Relaxed structures: R-3c AlF3(01-12) on Cmc21 Si2N2O(110)

1 cell of AlF3(01-12) on 1 of Si2N2O(110), with [2-1-10] along [001]; the film is strained by +4.4% and +1.1% in the plane and +0.2% along its normal. The learned potential PET-MAD placed the film on the substrate, for up to three pairs of terminations. DFT then relaxed up to 6 Å on each side of the interface, with the rest of the substrate held and the rest of the film rigid, and the same atoms of each slab alone.

The interface (12 Al, 36 F, 16 N, 8 O and 16 Si atoms), relaxed in r2SCAN+rVV10:
88
Lattice="4.8488 0 0 0 5.2174 0 0 0 51.84" pbc="T T F"
N 0.728 2.259 6.816
Si 2.231 2.621 7.232
O 2.815 4.103 7.342
N 3.181 1.462 7.974
Si 0.028 1.683 8.215
Si 2.426 0.007 8.495
N 0.745 0.19 8.783
O 0.22 2.77 9.45
Si 4.846 4.314 9.9
N 3.168 4.71 9.959
N 0.747 4.506 11.439
Si 2.42 4.879 11.503
O 2.679 1.174 12.033
N 3.174 3.775 12.594
Si 4.848 4.005 12.91
Si 2.423 2.328 13.148
N 0.749 2.558 13.464
O 0.255 5.16 14.024
Si 4.848 1.455 14.559
N 3.174 1.84 14.624
N 0.749 1.605 16.101
Si 2.423 1.991 16.166
O 2.679 3.503 16.702
N 3.174 0.887 17.262
Si 4.848 1.118 17.578
Si 2.423 4.658 17.816
N 0.749 4.888 18.132
O 0.255 2.272 18.692
Si 0.001 3.783 19.222
N 3.182 4.202 19.305
N 0.767 3.873 20.758
Si 2.44 4.236 20.865
O 2.711 0.433 21.615
N 3.199 3.028 21.822
Si 4.837 3.312 22.181
Si 2.466 1.702 22.624
N 0.781 1.917 22.822
O 0.096 4.508 23.255
Si 4.751 0.781 23.712
N 3.265 1.398 24.107
F 2.146 3.922 24.527
F 0.481 0.605 25.341
F 4.665 3.219 25.705
Al 3.463 1.81 25.941
Al 1.385 4.203 26
F 2.75 0.186 26.431
F 2.114 2.685 26.619
F 4.197 1.79 27.619
F 0.775 4.551 27.642
F 2.34 0.792 29.078
F 2.667 3.402 29.059
Al 3.723 1.929 29.362
Al 1.288 4.555 29.377
F 4.77 0.481 29.718
F 0.241 3.088 29.66
F 3.278 1.997 31.111
F 1.752 4.599 31.106
F 0.281 0.974 32.524
F 4.753 3.586 32.523
Al 3.733 2.098 32.838
Al 1.31 4.707 32.842
F 2.72 0.609 33.157
F 2.328 3.212 33.15
F 4.176 2.196 34.569
F 0.853 4.812 34.574
F 2.328 1.184 35.986
F 2.706 3.79 35.987
Al 3.734 2.304 36.304
Al 1.309 4.914 36.301
F 4.752 0.809 36.613
F 0.295 3.424 36.62
F 3.278 2.41 38.036
F 1.752 5.012 38.032
F 0.281 1.387 39.449
F 4.753 3.999 39.448
Al 1.308 5.12 39.734
Al 3.737 2.513 39.809
F 2.691 1.036 40.091
F 2.343 3.651 40.091
F 0.803 5.186 41.439
F 4.152 2.57 41.579
F 2.484 1.31 43.002
F 2.647 4.054 42.988
Al 1.307 5.208 43.099
Al 3.768 2.606 43.432
F 0.121 1.189 43.632
F 0.279 3.865 43.614
F 3.299 2.644 45.031

The strained slab of R-3c AlF3(01-12) alone (12 Al and 36 F atoms), relaxed in r2SCAN+rVV10:
48
Lattice="4.8488 0 0 0 5.2174 0 0 0 34.56" pbc="T T F"
F 1.759 4.473 6.84
F 0.069 0.676 8.229
F 4.802 3.218 8.241
Al 1.292 4.498 8.433
Al 3.751 1.893 8.75
F 2.556 0.592 8.865
F 2.434 3.069 8.867
F 0.9 4.526 10.272
F 4.251 1.915 10.411
F 2.408 0.786 11.764
F 2.664 3.386 11.761
Al 1.318 4.571 12.04
Al 3.746 1.963 12.118
F 4.827 0.525 12.399
F 0.239 3.151 12.4
F 3.281 2.015 13.824
F 1.755 4.616 13.819
F 0.284 0.992 15.237
F 4.756 3.604 15.236
Al 3.736 2.116 15.551
Al 1.313 4.724 15.555
F 2.723 0.626 15.87
F 2.331 3.229 15.863
F 4.18 2.214 17.282
F 0.857 4.83 17.286
F 2.331 1.202 18.698
F 2.709 3.807 18.7
Al 3.737 2.322 19.017
Al 1.312 4.931 19.014
F 4.755 0.827 19.326
F 0.299 3.442 19.333
F 3.281 2.428 20.749
F 1.755 5.029 20.744
F 0.284 1.405 22.162
F 4.756 4.017 22.161
Al 1.311 5.137 22.447
Al 3.741 2.531 22.522
F 2.695 1.054 22.803
F 2.346 3.669 22.804
F 0.807 5.203 24.152
F 4.155 2.587 24.292
F 2.487 1.328 25.715
F 2.65 4.072 25.701
Al 1.311 0.008 25.812
Al 3.772 2.623 26.145
F 0.124 1.207 26.345
F 0.282 3.883 26.327
F 3.302 2.662 27.744
